Relaxed crystal structures

Y4SiAs3 (Pm-3m), relaxed in r2SCAN:
{"group": "Pm-3m", "cell": {"a": 5.828}, "sites": [["Si", "1a", 0, 0, 0], ["As", "3c", 0, 0.5, 0.5], ["Y", "1b", 0.5, 0.5, 0.5], ["Y", "3d", 0.5, 0, 0]]}

Si7As (P-43m), relaxed in r2SCAN:
{"group": "P-43m", "cell": {"a": 5.458}, "sites": [["As", "1a", 0, 0, 0], ["Si", "3c", 0, 0.5, 0.5], ["Si", "4e", 0.2577, 0.2577, 0.2577]]}

Th2SiAs (P4/mmm), relaxed in r2SCAN:
{"group": "P4/mmm", "cell": {"a": 4.27, "c": 6.033}, "sites": [["Si", "1a", 0, 0, 0], ["As", "1d", 0.5, 0.5, 0.5], ["Th", "1c", 0.5, 0.5, 0], ["Th", "1b", 0, 0, 0.5]]}

Th4Si3As (Pm-3m), relaxed in r2SCAN:
{"group": "Pm-3m", "cell": {"a": 6.048}, "sites": [["As", "1a", 0, 0, 0], ["Si", "3c", 0, 0.5, 0.5], ["Th", "1b", 0.5, 0.5, 0.5], ["Th", "3d", 0.5, 0, 0]]}

Mo2Si3As (P4mm), relaxed in r2SCAN:
{"group": "P4mm", "cell": {"a": 3.235, "c": 8}, "sites": [["Mo", "1a", 0, 0, 0], ["Mo", "1b", 0.5, 0.5, 0.5075], ["As", "1a", 0, 0, 0.3378], ["Si", "1a", 0, 0, 0.6761], ["Si", "1b", 0.5, 0.5, 0.833], ["Si", "1b", 0.5, 0.5, 0.152]]}

SrCu2SiAs (I4mm), relaxed in r2SCAN:
{"group": "I4mm", "cell": {"a": 4.191, "c": 10.175}, "sites": [["Sr", "2a", 0, 0, 0], ["Cu", "4b", 0, 0.5, 0.2449], ["As", "2a", 0, 0, 0.3871], ["Si", "2a", 0, 0, 0.6315]]}
